Relaxed structures from a DFT study of the etch step CH2F2(g) → CH2F (on 1 N) + F (on 1 Ga) (CH2F2 breaking its C-F bond) on bare GaN(10-10)

They can include metastable forms, forms that only their symmetry keeps from distorting, and reference structures, such as a clean host or a free molecule. Many lattices were held, and may come from another functional. Learned potentials proposed many of the starting structures, and made any amorphous part.

A slab (1 C, 2 F, 48 Ga, 2 H and 48 N atoms), relaxed in r2SCAN+rVV10 with the first 48 atoms held:
101
Lattice="10.8451 0 0 -4.9375 9.0948 0 0 0 25" pbc="T T F"
N 8.517 0.959 6
N 0.464 2.475 6
N 3.256 3.991 6
N 6.048 5.507 6
N -2.005 7.022 6
N 0.787 8.538 6
Ga 1.319 0.9 6.248
Ga 4.111 2.416 6.248
Ga 6.903 3.932 6.249
Ga -1.15 5.448 6.248
Ga 1.642 6.963 6.248
Ga 4.434 8.479 6.248
Ga 6.825 0.746 6.797
Ga -1.228 2.262 6.797
Ga 1.564 3.777 6.797
Ga 4.356 5.293 6.797
Ga -3.697 6.809 6.797
Ga -0.904 8.325 6.797
N 3.105 0.939 6.881
N 5.897 2.455 6.882
N -2.155 3.97 6.882
N 0.637 5.486 6.881
N 3.429 7.002 6.881
N -4.624 8.518 6.881
N 7.118 0.207 8.729
N -0.935 1.723 8.729
N 1.857 3.238 8.729
N 4.649 4.754 8.729
N -3.404 6.27 8.729
N -0.612 7.786 8.729
Ga -0.011 0.02 8.779
Ga 2.781 1.536 8.779
Ga 5.574 3.052 8.779
Ga -2.48 4.567 8.779
Ga 0.313 6.083 8.779
Ga 3.105 7.599 8.779
N 1.699 0.199 9.649
Ga 8.215 1.515 9.622
N 4.491 1.715 9.649
Ga 0.163 3.03 9.622
N 7.283 3.232 9.65
Ga 2.955 4.546 9.622
N -0.77 4.747 9.649
Ga 5.747 6.062 9.622
N 2.023 6.262 9.649
Ga -2.306 7.577 9.622
N 4.815 7.778 9.649
Ga 0.486 9.093 9.622
Ga 1.399 0.757 11.511
N 8.52 0.958 11.481
Ga 4.189 2.276 11.512
N 0.467 2.474 11.481
Ga 6.981 3.79 11.513
N 3.259 3.992 11.482
Ga -1.071 5.305 11.512
N 6.052 5.508 11.482
Ga 1.721 6.826 11.513
N -2.002 7.021 11.48
Ga 4.517 8.336 11.511
N 0.789 8.54 11.482
Ga -1.245 2.297 12.349
Ga 6.809 0.782 12.351
N 3.093 0.968 12.409
N 5.882 2.483 12.415
Ga 1.546 3.815 12.35
N -2.17 4 12.41
Ga 4.342 5.33 12.351
N 0.624 5.518 12.41
Ga -3.709 6.843 12.357
N 3.417 7.033 12.414
Ga -0.924 8.357 12.358
N -4.636 8.547 12.409
N 7.135 0.19 14.249
N -0.922 1.703 14.246
N 1.873 3.22 14.246
N -3.389 6.256 14.248
N -0.601 7.769 14.247
Ga 0.017 -0.001 14.338
Ga 2.793 1.505 14.339
Ga -2.466 4.548 14.345
N 4.664 4.734 14.251
Ga 0.331 6.064 14.345
Ga 3.127 7.576 14.349
Ga 5.587 3.022 14.351
Ga 5.346 0.147 14.879
Ga 8.137 1.672 14.884
Ga 0.082 3.186 14.875
Ga 2.874 4.701 14.882
Ga 5.671 6.215 14.882
Ga -2.377 7.716 14.935
N -0.771 4.76 15.146
N 1.694 0.218 15.165
N 4.483 1.72 15.166
N 7.279 3.245 15.157
N 2.022 6.277 15.156
N 4.82 7.794 15.16
F -2.084 7.251 17.071
H 2.959 0.095 17.664
H -3.599 8.356 17.842
C -2.516 8.284 17.947
F -2.172 7.88 19.179

A slab (1 C, 2 F, 48 Ga, 2 H and 48 N atoms), relaxed in r2SCAN+rVV10 with the first 48 atoms held:
101
Lattice="10.8451 0 0 -4.9375 9.0948 0 0 0 25" pbc="T T F"
N 8.517 0.959 6
N 0.464 2.475 6
N 3.256 3.991 6
N 6.048 5.507 6
N -2.005 7.022 6
N 0.787 8.538 6
Ga 1.319 0.9 6.248
Ga 4.111 2.416 6.248
Ga 6.903 3.932 6.249
Ga -1.15 5.448 6.248
Ga 1.642 6.963 6.248
Ga 4.434 8.479 6.248
Ga 6.825 0.746 6.797
Ga -1.228 2.262 6.797
Ga 1.564 3.777 6.797
Ga 4.356 5.293 6.797
Ga -3.697 6.809 6.797
Ga -0.904 8.325 6.797
N 3.105 0.939 6.881
N 5.897 2.455 6.882
N -2.155 3.97 6.882
N 0.637 5.486 6.881
N 3.429 7.002 6.881
N -4.624 8.518 6.881
N 7.118 0.207 8.729
N -0.935 1.723 8.729
N 1.857 3.238 8.729
N 4.649 4.754 8.729
N -3.404 6.27 8.729
N -0.612 7.786 8.729
Ga -0.011 0.02 8.779
Ga 2.781 1.536 8.779
Ga 5.574 3.052 8.779
Ga -2.48 4.567 8.779
Ga 0.313 6.083 8.779
Ga 3.105 7.599 8.779
N 1.699 0.199 9.649
Ga 8.215 1.515 9.622
N 4.491 1.715 9.649
Ga 0.163 3.03 9.622
N 7.283 3.232 9.65
Ga 2.955 4.546 9.622
N -0.77 4.747 9.649
Ga 5.747 6.062 9.622
N 2.023 6.262 9.649
Ga -2.306 7.577 9.622
N 4.815 7.778 9.649
Ga 0.486 9.093 9.622
Ga 1.391 0.76 11.496
N 8.52 0.953 11.484
Ga 4.189 2.274 11.506
N 0.462 2.475 11.482
Ga 6.974 3.791 11.513
N 3.257 3.987 11.482
Ga -1.077 5.301 11.511
N 6.053 5.515 11.488
Ga 1.715 6.827 11.508
N -2.007 7.016 11.475
Ga 4.517 8.331 11.512
N 0.78 8.54 11.482
Ga 1.54 3.824 12.345
Ga 6.804 0.775 12.355
N 3.082 0.948 12.398
Ga 9.593 2.299 12.352
N 5.876 2.478 12.411
N 8.667 3.997 12.41
Ga 4.342 5.328 12.355
N 0.619 5.521 12.403
Ga -3.691 6.835 12.391
N 3.413 7.028 12.401
Ga -0.928 8.329 12.375
N -4.619 8.549 12.419
N 1.87 3.203 14.235
N -0.628 7.774 14.239
N 7.126 0.181 14.253
Ga 2.836 1.522 14.252
N 9.926 1.692 14.251
N 4.66 4.721 14.252
Ga 0.316 6.07 14.344
N -3.385 6.277 14.266
Ga 3.112 7.562 14.336
Ga 5.873 9.066 14.295
Ga 5.584 3.012 14.351
Ga 8.366 4.55 14.352
Ga 5.336 0.124 14.894
Ga 8.134 1.658 14.893
Ga 0.076 3.184 14.876
Ga 2.87 4.69 14.881
Ga 5.677 6.194 14.896
N 7.275 3.232 15.143
N -0.775 4.75 15.116
N 2.014 6.262 15.135
N 4.808 7.769 15.117
N 1.698 0.223 15.192
N 4.472 1.707 15.154
Ga -2.302 7.581 15.19
C 1.545 0.726 16.544
H 1.301 1.81 16.552
F -1.987 7.276 16.911
H 2.441 0.564 17.15
F 0.485 0.104 17.185

A slab (1 C, 2 F, 48 Ga, 2 H and 48 N atoms), relaxed in r2SCAN+rVV10 with the first 48 atoms held:
101
Lattice="10.8451 0 0 -4.9375 9.0948 0 0 0 25" pbc="T T F"
N 8.517 0.959 6
N 0.464 2.475 6
N 3.256 3.991 6
N 6.048 5.507 6
N -2.005 7.022 6
N 0.787 8.538 6
Ga 1.319 0.9 6.248
Ga 4.111 2.416 6.248
Ga 6.903 3.932 6.249
Ga -1.15 5.448 6.248
Ga 1.642 6.963 6.248
Ga 4.434 8.479 6.248
Ga 6.825 0.746 6.797
Ga -1.228 2.262 6.797
Ga 1.564 3.777 6.797
Ga 4.356 5.293 6.797
Ga -3.697 6.809 6.797
Ga -0.904 8.325 6.797
N 3.105 0.939 6.881
N 5.897 2.455 6.882
N -2.155 3.97 6.882
N 0.637 5.486 6.881
N 3.429 7.002 6.881
N -4.624 8.518 6.881
N 7.118 0.207 8.729
N -0.935 1.723 8.729
N 1.857 3.238 8.729
N 4.649 4.754 8.729
N -3.404 6.27 8.729
N -0.612 7.786 8.729
Ga -0.011 0.02 8.779
Ga 2.781 1.536 8.779
Ga 5.574 3.052 8.779
Ga -2.48 4.567 8.779
Ga 0.313 6.083 8.779
Ga 3.105 7.599 8.779
N 1.699 0.199 9.649
Ga 8.215 1.515 9.622
N 4.491 1.715 9.649
Ga 0.163 3.03 9.622
N 7.283 3.232 9.65
Ga 2.955 4.546 9.622
N -0.77 4.747 9.649
Ga 5.747 6.062 9.622
N 2.023 6.262 9.649
Ga -2.306 7.577 9.622
N 4.815 7.778 9.649
Ga 0.486 9.093 9.622
Ga 1.396 0.751 11.512
N 8.514 0.955 11.484
Ga 4.189 2.272 11.513
N 0.462 2.468 11.48
Ga 6.981 3.787 11.514
N 3.26 3.99 11.48
Ga -1.078 5.303 11.506
N 6.052 5.506 11.484
Ga 1.72 6.827 11.506
N -2.004 7.021 11.481
Ga 4.511 8.334 11.513
N 0.786 8.538 11.482
Ga 1.549 3.801 12.344
Ga 6.803 0.776 12.363
N 3.088 0.968 12.406
Ga 9.596 2.292 12.351
N 5.883 2.482 12.412
N -2.169 3.999 12.417
Ga 4.341 5.329 12.351
N 0.625 5.506 12.39
Ga -3.709 6.842 12.361
N 3.409 7.028 12.415
Ga -0.925 8.36 12.36
N 6.204 8.542 12.411
N 9.919 1.7 14.25
N 1.867 3.216 14.241
N 4.661 4.734 14.25
N -0.599 7.763 14.235
N 7.122 0.181 14.262
Ga 2.799 1.503 14.342
Ga 5.583 3.017 14.347
Ga 0.329 6.053 14.286
N -3.385 6.254 14.262
Ga -4.927 9.087 14.345
Ga -2.465 4.544 14.353
Ga 3.114 7.57 14.351
Ga 5.336 0.137 14.927
Ga 8.129 1.663 14.886
Ga 0.08 3.179 14.877
Ga 2.873 4.692 14.876
Ga 5.669 6.215 14.884
Ga -2.374 7.727 14.929
N 1.693 0.213 15.157
N 4.482 1.727 15.158
N 7.278 3.241 15.158
N -0.762 4.765 15.158
N 2.002 6.263 15.159
N 4.807 7.788 15.156
H 0.181 6.344 16.904
F 0.357 8.344 17.15
F -1.592 7.286 17.153
C -0.258 7.152 17.489
H -0.201 7.051 18.572

A slab (1 C, 2 F, 48 Ga, 2 H and 48 N atoms), relaxed in r2SCAN+rVV10 with the first 48 atoms held:
101
Lattice="10.8451 0 0 -4.9375 9.0948 0 0 0 25" pbc="T T F"
N 8.517 0.959 6
N 0.464 2.475 6
N 3.256 3.991 6
N 6.048 5.507 6
N -2.005 7.022 6
N 0.787 8.538 6
Ga 1.319 0.9 6.248
Ga 4.111 2.416 6.248
Ga 6.903 3.932 6.249
Ga -1.15 5.448 6.248
Ga 1.642 6.963 6.248
Ga 4.434 8.479 6.248
Ga 6.825 0.746 6.797
Ga -1.228 2.262 6.797
Ga 1.564 3.777 6.797
Ga 4.356 5.293 6.797
Ga -3.697 6.809 6.797
Ga -0.904 8.325 6.797
N 3.105 0.939 6.881
N 5.897 2.455 6.882
N -2.155 3.97 6.882
N 0.637 5.486 6.881
N 3.429 7.002 6.881
N -4.624 8.518 6.881
N 7.118 0.207 8.729
N -0.935 1.723 8.729
N 1.857 3.238 8.729
N 4.649 4.754 8.729
N -3.404 6.27 8.729
N -0.612 7.786 8.729
Ga -0.011 0.02 8.779
Ga 2.781 1.536 8.779
Ga 5.574 3.052 8.779
Ga -2.48 4.567 8.779
Ga 0.313 6.083 8.779
Ga 3.105 7.599 8.779
N 1.699 0.199 9.649
Ga 8.215 1.515 9.622
N 4.491 1.715 9.649
Ga 0.163 3.03 9.622
N 7.283 3.232 9.65
Ga 2.955 4.546 9.622
N -0.77 4.747 9.649
Ga 5.747 6.062 9.622
N 2.023 6.262 9.649
Ga -2.306 7.577 9.622
N 4.815 7.778 9.649
Ga 0.486 9.093 9.622
Ga 1.398 0.755 11.509
N 8.517 0.956 11.481
Ga 4.186 2.273 11.514
N 0.466 2.473 11.481
Ga 6.98 3.788 11.511
N 3.257 3.99 11.483
Ga -1.072 5.305 11.511
N 6.048 5.503 11.478
Ga 1.72 6.822 11.514
N -2.002 7.021 11.478
Ga 4.512 8.333 11.51
N 0.787 8.537 11.483
Ga -1.246 2.295 12.347
Ga 6.807 0.779 12.352
N 3.089 0.965 12.414
N 5.881 2.481 12.412
Ga 1.546 3.811 12.352
N -2.171 3.997 12.408
Ga 4.342 5.326 12.355
N 0.623 5.514 12.413
Ga -3.712 6.838 12.352
N 3.415 7.029 12.414
Ga -0.925 8.355 12.356
N -4.638 8.543 12.402
N -0.923 1.699 14.243
N -3.395 6.253 14.229
N 7.132 0.184 14.251
Ga 2.789 1.499 14.349
Ga 5.586 3.02 14.348
N 1.869 3.214 14.25
Ga -2.469 4.548 14.341
N 4.662 4.73 14.252
Ga 0.332 6.055 14.348
Ga 3.13 7.573 14.349
N -0.599 7.762 14.253
Ga -4.931 9.084 14.322
Ga 5.343 0.147 14.883
Ga 8.136 1.668 14.878
Ga 0.078 3.181 14.878
Ga 2.874 4.694 14.882
Ga 5.672 6.2 14.902
Ga -2.382 7.715 14.905
N 1.685 0.203 15.166
N 4.483 1.72 15.159
N 7.279 3.241 15.152
N -0.776 4.755 15.153
N 2.024 6.272 15.159
N 4.819 7.793 15.165
F 6.396 5.902 17.169
F -2.506 6.958 17.157
H -4.284 7.913 17.192
C -3.804 7.033 17.627
H -3.768 6.983 18.714

A slab (1 C, 2 F, 48 Ga, 2 H and 48 N atoms), relaxed in r2SCAN+rVV10 with the first 48 atoms held:
101
Lattice="10.8451 0 0 -4.9375 9.0948 0 0 0 25" pbc="T T F"
N 8.517 0.959 6
N 0.464 2.475 6
N 3.256 3.991 6
N 6.048 5.507 6
N -2.005 7.022 6
N 0.787 8.538 6
Ga 1.319 0.9 6.248
Ga 4.111 2.416 6.248
Ga 6.903 3.932 6.249
Ga -1.15 5.448 6.248
Ga 1.642 6.963 6.248
Ga 4.434 8.479 6.248
Ga 6.825 0.746 6.797
Ga -1.228 2.262 6.797
Ga 1.564 3.777 6.797
Ga 4.356 5.293 6.797
Ga -3.697 6.809 6.797
Ga -0.904 8.325 6.797
N 3.105 0.939 6.881
N 5.897 2.455 6.882
N -2.155 3.97 6.882
N 0.637 5.486 6.881
N 3.429 7.002 6.881
N -4.624 8.518 6.881
N 7.118 0.207 8.729
N -0.935 1.723 8.729
N 1.857 3.238 8.729
N 4.649 4.754 8.729
N -3.404 6.27 8.729
N -0.612 7.786 8.729
Ga -0.011 0.02 8.779
Ga 2.781 1.536 8.779
Ga 5.574 3.052 8.779
Ga -2.48 4.567 8.779
Ga 0.313 6.083 8.779
Ga 3.105 7.599 8.779
N 1.699 0.199 9.649
Ga 8.215 1.515 9.622
N 4.491 1.715 9.649
Ga 0.163 3.03 9.622
N 7.283 3.232 9.65
Ga 2.955 4.546 9.622
N -0.77 4.747 9.649
Ga 5.747 6.062 9.622
N 2.023 6.262 9.649
Ga -2.306 7.577 9.622
N 4.815 7.778 9.649
Ga 0.486 9.093 9.622
Ga 1.401 0.754 11.512
N 8.518 0.955 11.48
Ga 4.19 2.273 11.514
N 0.468 2.473 11.481
Ga 6.979 3.789 11.509
N 3.259 3.99 11.481
Ga -1.069 5.307 11.509
N 6.053 5.508 11.483
Ga 1.718 6.824 11.513
N -2.002 7.021 11.481
Ga 4.514 8.333 11.511
N 0.784 8.537 11.485
Ga -1.244 2.29 12.346
Ga 6.807 0.778 12.353
N 3.094 0.967 12.409
N 5.886 2.483 12.413
Ga 1.548 3.812 12.35
N -2.168 3.995 12.401
Ga 4.341 5.329 12.35
N 0.622 5.514 12.413
Ga -3.706 6.845 12.363
N 3.413 7.03 12.412
Ga -0.926 8.354 12.369
N -4.638 8.544 12.406
N 9.919 1.697 14.242
N 1.874 3.216 14.245
N 4.664 4.731 14.248
N 7.131 0.185 14.253
Ga 2.796 1.5 14.344
Ga 5.591 3.021 14.349
Ga -2.465 4.538 14.314
Ga 0.328 6.058 14.347
N -3.382 6.252 14.257
Ga 3.121 7.57 14.349
N -0.606 7.761 14.258
Ga -4.921 9.087 14.339
Ga 5.34 0.142 14.888
Ga 8.134 1.667 14.885
Ga 0.088 3.168 14.874
Ga 2.876 4.695 14.884
Ga 5.67 6.213 14.873
Ga -2.379 7.718 14.972
N -0.774 4.742 15.15
N 4.815 7.787 15.149
N 1.691 0.217 15.155
N 4.489 1.722 15.153
N 7.285 3.25 15.164
N 2.019 6.269 15.159
F -1.999 7.098 17.055
H -1.716 5.105 17.159
H 7.496 5.759 17.745
C -2.262 5.867 17.72
F -1.785 6.014 18.964
